Relaxed structures: P6/mmm ZrB2(10-11) on Fm-3m TiC(100)

2 cells of ZrB2(10-11) on 3 of TiC(100), with [1-210] along [011]; the film is strained by +2.4% and −3.3% in the plane and +0.3% along its normal. The learned potential PET-MAD placed the film on the substrate, for up to three pairs of terminations. DFT then relaxed up to 6 Å on each side of the interface, with the rest of the substrate held and the rest of the film rigid, and the same atoms of each slab alone.

The interface (24 B, 18 C, 18 Ti and 12 Zr atoms), relaxed in r2SCAN+rVV10:
72
Lattice="3.0589 0 0 0 9.1767 0 0 0 38.4" pbc="T T F"
C 3.058 0 7.146
C 3.058 3.059 7.146
C 3.058 6.118 7.146
Ti 1.528 1.53 7.247
Ti 1.528 4.589 7.247
Ti 1.528 7.648 7.247
Ti 3.058 0.002 9.336
C 1.528 1.529 9.32
Ti 3.058 3.061 9.336
C 1.528 4.588 9.32
Ti 3.058 6.12 9.336
C 1.528 7.647 9.32
C 3.059 -0.001 11.473
Ti 1.528 1.532 11.48
C 3.059 3.058 11.473
Ti 1.528 4.591 11.48
C 3.059 6.117 11.473
Ti 1.528 7.65 11.48
Ti 0.01 0.005 13.631
C 1.541 1.521 13.639
Ti 0.005 3.048 13.614
C 1.518 4.596 13.643
Ti 3.055 6.12 13.617
C 1.537 7.649 13.672
C 0.015 3.056 15.748
Ti 1.492 4.593 15.725
Ti 1.542 7.665 15.748
Ti 1.569 1.493 15.773
C 3.023 6.131 15.836
C 0.039 9.147 15.876
Ti 0.04 3.034 17.748
C 1.641 1.597 17.947
Ti 2.88 5.994 17.886
Ti 0.17 0.105 18.078
C 1.343 4.57 18.073
C 1.801 7.69 18.633
B 0.579 4.35 19.745
B 1.865 8.741 19.908
Zr 1.881 2.119 20.21
Zr 0.469 6.817 20.362
B 0.362 0.174 20.591
B 2.072 4.812 20.558
B 0.408 1.335 22.032
B 2.006 5.905 22.083
Zr 0.469 3.916 22.364
Zr 1.952 8.505 22.44
B 1.953 1.895 22.756
B 0.459 6.472 22.795
B 1.973 3.025 24.218
B 0.446 7.605 24.243
Zr 0.438 1.012 24.581
Zr 1.98 5.592 24.594
B 0.445 3.581 24.946
B 1.975 8.169 24.946
B 1.974 0.145 26.406
B 0.445 4.734 26.406
Zr 1.974 2.693 26.757
Zr 0.445 7.281 26.757
B 0.445 0.685 27.113
B 1.974 5.274 27.113
B 0.443 1.808 28.59
B 1.973 6.396 28.59
Zr 0.443 4.38 28.902
Zr 1.973 8.968 28.902
B 1.973 2.368 29.289
B 0.444 6.956 29.289
B 1.974 3.544 30.842
B 0.445 8.132 30.842
Zr 0.444 1.518 31.079
Zr 1.973 6.107 31.079
B 0.446 4.16 31.317
B 1.975 8.748 31.317

The strained slab of P6/mmm ZrB2(10-11) alone (24 B and 12 Zr atoms), relaxed in r2SCAN+rVV10:
36
Lattice="3.0589 0 0 0 9.1767 0 0 0 25.6" pbc="T T F"
B 0.47 4.017 7.141
B 2 8.605 7.141
Zr 2 2.103 7.362
Zr 0.47 6.691 7.362
B 0.47 0.058 7.643
B 2 4.646 7.643
B 0.47 1.261 9.157
B 2 5.849 9.157
Zr 0.47 3.836 9.567
Zr 2 8.424 9.567
B 2 1.826 9.871
B 0.47 6.414 9.871
B 2 2.96 11.363
B 0.47 7.549 11.363
Zr 0.47 0.963 11.709
Zr 2 5.551 11.709
B 0.47 3.526 12.073
B 2 8.115 12.073
B 1.999 0.09 13.533
B 0.47 4.679 13.533
Zr 1.999 2.638 13.884
Zr 0.47 7.226 13.884
B 0.47 0.63 14.24
B 1.999 5.219 14.24
B 0.469 1.753 15.717
B 1.998 6.341 15.717
Zr 0.468 4.325 16.029
Zr 1.998 8.914 16.029
B 1.998 2.313 16.415
B 0.469 6.901 16.415
B 1.999 3.489 17.969
B 0.47 8.077 17.969
Zr 0.469 1.463 18.205
Zr 1.998 6.052 18.205
B 0.471 4.105 18.444
B 2 8.693 18.444
